Relaxed structures: I4/mmm In(101) on Fm-3m NdS(100)

5 cells of In(101) on 3 of NdS(100), with [1-3-1] along [001]; the film is strained by +3.6% and −0.1% in the plane and −2.8% along its normal. The learned potential PET-MAD placed the film on the substrate, for up to three pairs of terminations. DFT then relaxed up to 6 Å on each side of the interface, with the rest of the substrate held and the rest of the film rigid, and the same atoms of each slab alone.

The interface (In25Nd15S15), relaxed in r2SCAN+rVV10:
55
Lattice="4.0555 4.0555 0 -8.111 4.0555 0 0 0 40.32" pbc="T T F"
S -2.027 2.035 7.449
S 2.029 2.035 7.449
S -2.027 6.091 7.449
Nd 0 0.007 7.708
Nd -4.056 4.062 7.708
Nd 0 4.062 7.708
S 0 0.006 10.537
Nd -2.027 2.033 10.519
Nd 2.029 2.033 10.519
S -4.056 4.062 10.537
S 0 4.062 10.537
Nd -2.027 6.089 10.519
Nd 0 0 13.476
S -2.028 2.028 13.476
S 2.028 2.028 13.476
Nd -4.056 4.056 13.476
Nd 0 4.056 13.476
S -2.028 6.083 13.476
Nd -2.029 2.027 16.34
Nd 2.013 2.015 16.341
Nd -2.031 6.085 16.339
S 4.043 4.045 16.419
S -4.059 4.055 16.439
S -0.003 4.054 16.438
S -2.017 2.044 19.144
S 1.981 1.991 19.146
S -2.035 6.086 19.145
Nd 3.997 4.003 19.434
Nd -4.053 4.058 19.533
Nd 0.01 4.085 19.525
In 1.869 4.125 22.347
In -4.633 2.37 22.351
In -1.576 3.366 22.39
In -7.044 4.956 22.385
In -3.911 5.867 22.352
In -0.852 1.506 24.922
In 0.021 4.696 24.943
In -5.722 6.32 24.928
In -2.412 7.119 24.918
In -3.293 3.938 24.958
In -0.97 1.288 27.872
In -3.403 3.721 27.872
In -0.159 4.532 27.872
In -5.837 6.154 27.872
In -2.592 6.965 27.872
In -2.84 1.815 30.429
In 0.405 2.626 30.429
In -5.273 4.248 30.429
In -2.029 5.059 30.429
In -4.462 7.492 30.429
In -4.705 2.366 33.082
In -1.461 3.177 33.082
In 1.784 3.988 33.082
In -7.138 4.799 33.082
In -3.894 5.61 33.082

The strained slab of I4/mmm In(101) alone (In25), relaxed in r2SCAN+rVV10:
25
Lattice="4.0555 4.0555 0 -8.111 4.0555 0 0 0 24" pbc="T T F"
In 0.848 0.925 6.662
In -4.83 2.547 6.662
In -1.585 3.358 6.662
In 1.659 4.169 6.662
In -4.019 5.791 6.662
In -0.946 1.542 9.336
In 2.298 2.353 9.336
In -3.38 3.975 9.336
In -0.135 4.786 9.336
In -2.569 7.219 9.336
In -2.842 2.155 11.993
In 0.402 2.966 11.993
In 3.647 3.777 11.993
In -5.276 4.588 11.993
In -2.031 5.399 11.993
In 0.966 1.06 14.55
In -4.712 2.682 14.55
In -1.468 3.493 14.55
In 1.777 4.304 14.55
In -3.901 5.926 14.55
In -0.9 1.611 17.203
In 2.345 2.422 17.203
In -3.333 4.044 17.203
In -0.088 4.855 17.203
In -2.522 7.289 17.203
